Relaxed structures: Sr2H2BrI

In Sr2H2BrI, one Br atom in 4 was replaced by S, Cl or Te. All runs used one cell of 24 atoms, in which the atoms and the lattice relaxed.

Sr2H2BrI (P4mm), relaxed in HSE06:
{"group": "P4mm", "cell": {"a": 4.237, "c": 8.25}, "sites": [["Br", "1a", 0, 0, 0.1366], ["H", "2c", 0, 0.5, 0.8314], ["I", "1b", 0.5, 0.5, 0.4792], ["Sr", "1a", 0, 0, 0.6762], ["Sr", "1b", 0.5, 0.5, 0.0019]]}

S substituting for Br in Sr2H2BrI (P4mm), 1 in 4, spin-polarized, relaxed in HSE06:
{"group": "I4mm", "cell": {"a": 8.486, "c": 16.176}, "sites": [["Br", "2a", 0, 0, 0.6796], ["Br", "4b", 0, 0.5, 0.18], ["H", "8d", 0, 0.2462, 0.3353], ["H", "8d", 0, 0.2523, 0.8326], ["I", "8c", 0.2465, 0.2465, 0.0129], ["S", "2a", 0, 0, 0.1965], ["Sr", "2a", 0, 0, 0.4185], ["Sr", "2a", 0, 0, 0.9064], ["Sr", "4b", 0, 0.5, 0.4113], ["Sr", "8c", 0.247, 0.247, 0.2448]]}

S substituting for Br in Sr2H2BrI (P4mm), 1 in 4, spin-polarized, relaxed in PBEsol:
{"group": "I4mm", "cell": {"a": 8.427, "c": 15.326}, "sites": [["Br", "2a", 0, 0, 0.6756], ["Br", "4b", 0, 0.5, 0.1764], ["H", "8d", 0, 0.2477, 0.3371], ["H", "8d", 0, 0.2537, 0.8321], ["I", "8c", 0.2455, 0.2455, 0.014], ["S", "2a", 0, 0, 0.1985], ["Sr", "2a", 0, 0, 0.4211], ["Sr", "2a", 0, 0, 0.9059], ["Sr", "4b", 0, 0.5, 0.4146], ["Sr", "8c", 0.245, 0.245, 0.2427]]}

S substituting for Br in Sr2H2BrI (P4mm), 1 in 4, spin-polarized, relaxed in r2SCAN:
{"group": "I4mm", "cell": {"a": 8.509, "c": 15.967}, "sites": [["Br", "2a", 0, 0, 0.6781], ["Br", "4b", 0, 0.5, 0.1788], ["H", "8d", 0, 0.2466, 0.3358], ["H", "8d", 0, 0.2526, 0.8326], ["I", "8c", 0.2462, 0.2462, 0.0144], ["S", "2a", 0, 0, 0.1958], ["Sr", "2a", 0, 0, 0.4194], ["Sr", "2a", 0, 0, 0.9063], ["Sr", "4b", 0, 0.5, 0.4122], ["Sr", "8c", 0.2464, 0.2464, 0.2434]]}

S substituting for Br in Sr2H2BrI (P4mm), 1 in 4, spin-polarized, relaxed in r2SCAN+D3(BJ):
{"group": "I4mm", "cell": {"a": 8.475, "c": 15.666}, "sites": [["Br", "2a", 0, 0, 0.6762], ["Br", "4b", 0, 0.5, 0.1774], ["H", "8d", 0, 0.2464, 0.3362], ["H", "8d", 0, 0.2527, 0.8324], ["I", "8c", 0.2456, 0.2456, 0.0152], ["S", "2a", 0, 0, 0.1944], ["Sr", "2a", 0, 0, 0.4211], ["Sr", "2a", 0, 0, 0.9066], ["Sr", "4b", 0, 0.5, 0.4132], ["Sr", "8c", 0.2463, 0.2463, 0.2429]]}

Cl substituting for Br in Sr2H2BrI (P4mm), 1 in 4, relaxed in HSE06:
{"group": "I4mm", "cell": {"a": 8.456, "c": 16.329}, "sites": [["Br", "2a", 0, 0, 0.6812], ["Br", "4b", 0, 0.5, 0.1797], ["Cl", "2a", 0, 0, 0.1923], ["H", "8d", 0, 0.2504, 0.3348], ["H", "8d", 0, 0.2515, 0.833], ["I", "8c", 0.2484, 0.2484, 0.0122], ["Sr", "2a", 0, 0, 0.4128], ["Sr", "2a", 0, 0, 0.9091], ["Sr", "4b", 0, 0.5, 0.4124], ["Sr", "8c", 0.2475, 0.2475, 0.2468]]}

Cl substituting for Br in Sr2H2BrI (P4mm), 1 in 4, relaxed in PBEsol:
{"group": "I4mm", "cell": {"a": 8.396, "c": 15.528}, "sites": [["Br", "2a", 0, 0, 0.6782], ["Br", "4b", 0, 0.5, 0.1768], ["Cl", "2a", 0, 0, 0.1901], ["H", "8d", 0, 0.2504, 0.3353], ["H", "8d", 0, 0.2519, 0.8329], ["I", "8c", 0.2478, 0.2478, 0.0152], ["Sr", "2a", 0, 0, 0.4152], ["Sr", "2a", 0, 0, 0.9102], ["Sr", "4b", 0, 0.5, 0.4145], ["Sr", "8c", 0.2471, 0.2471, 0.2443]]}

Cl substituting for Br in Sr2H2BrI (P4mm), 1 in 4, relaxed in r2SCAN:
{"group": "I4mm", "cell": {"a": 8.485, "c": 16.046}, "sites": [["Br", "2a", 0, 0, 0.6797], ["Br", "4b", 0, 0.5, 0.1784], ["Cl", "2a", 0, 0, 0.1904], ["H", "8d", 0, 0.2501, 0.3349], ["H", "8d", 0, 0.2517, 0.833], ["I", "8c", 0.248, 0.248, 0.0146], ["Sr", "2a", 0, 0, 0.4139], ["Sr", "2a", 0, 0, 0.9095], ["Sr", "4b", 0, 0.5, 0.4132], ["Sr", "8c", 0.2472, 0.2472, 0.2449]]}

Cl substituting for Br in Sr2H2BrI (P4mm), 1 in 4, relaxed in r2SCAN+D3(BJ):
{"group": "I4mm", "cell": {"a": 8.453, "c": 15.741}, "sites": [["Br", "2a", 0, 0, 0.6782], ["Br", "4b", 0, 0.5, 0.177], ["Cl", "2a", 0, 0, 0.1887], ["H", "8d", 0, 0.2499, 0.3352], ["H", "8d", 0, 0.2518, 0.833], ["I", "8c", 0.2477, 0.2477, 0.0156], ["Sr", "2a", 0, 0, 0.4152], ["Sr", "2a", 0, 0, 0.91], ["Sr", "4b", 0, 0.5, 0.4141], ["Sr", "8c", 0.2471, 0.2471, 0.2442]]}

Te substituting for Br in Sr2H2BrI (P4mm), 1 in 4, spin-polarized, relaxed in HSE06:
{"group": "I4mm", "cell": {"a": 8.546, "c": 16.59}, "sites": [["Br", "2a", 0, 0, 0.6812], ["Br", "4b", 0, 0.5, 0.1858], ["H", "8d", 0, 0.2463, 0.3339], ["H", "8d", 0, 0.2484, 0.8354], ["I", "8c", 0.2496, 0.2496, 0.0081], ["Sr", "2a", 0, 0, 0.414], ["Sr", "2a", 0, 0, 0.9117], ["Sr", "4b", 0, 0.5, 0.4096], ["Sr", "8c", 0.2463, 0.2463, 0.7503], ["Te", "2a", 0, 0, 0.1779]]}

Te substituting for Br in Sr2H2BrI (P4mm), 1 in 4, spin-polarized, relaxed in PBEsol:
{"group": "I4mm", "cell": {"a": 8.526, "c": 15.326}, "sites": [["Br", "2a", 0, 0, 0.6747], ["Br", "4b", 0, 0.5, 0.1806], ["H", "8d", 0, 0.2471, 0.3347], ["H", "8d", 0, 0.2486, 0.8356], ["I", "8c", 0.2499, 0.2499, 0.0124], ["Sr", "2a", 0, 0, 0.4175], ["Sr", "2a", 0, 0, 0.9153], ["Sr", "4b", 0, 0.5, 0.4132], ["Sr", "8c", 0.2466, 0.2466, 0.7461], ["Te", "2a", 0, 0, 0.1763]]}

Te substituting for Br in Sr2H2BrI (P4mm), 1 in 4, spin-polarized, relaxed in r2SCAN:
{"group": "I4mm", "cell": {"a": 8.59, "c": 16.167}, "sites": [["Br", "2a", 0, 0, 0.678], ["Br", "4b", 0, 0.5, 0.1832], ["H", "8d", 0, 0.2471, 0.3344], ["H", "8d", 0, 0.2482, 0.8353], ["I", "8c", 0.2499, 0.2499, 0.5114], ["Sr", "2a", 0, 0, 0.4152], ["Sr", "2a", 0, 0, 0.913], ["Sr", "4b", 0, 0.5, 0.4109], ["Sr", "8c", 0.2461, 0.2461, 0.7475], ["Te", "2a", 0, 0, 0.1776]]}

Te substituting for Br in Sr2H2BrI (P4mm), 1 in 4, spin-polarized, relaxed in r2SCAN+D3(BJ):
{"group": "I4mm", "cell": {"a": 8.565, "c": 15.768}, "sites": [["Br", "2a", 0, 0, 0.6762], ["Br", "4b", 0, 0.5, 0.181], ["H", "8d", 0, 0.2471, 0.3346], ["H", "8d", 0, 0.2484, 0.8354], ["I", "8c", 0.25, 0.25, 0.0129], ["Sr", "2a", 0, 0, 0.4167], ["Sr", "2a", 0, 0, 0.9138], ["Sr", "4b", 0, 0.5, 0.4122], ["Sr", "8c", 0.2462, 0.2462, 0.7464], ["Te", "2a", 0, 0, 0.1765]]}
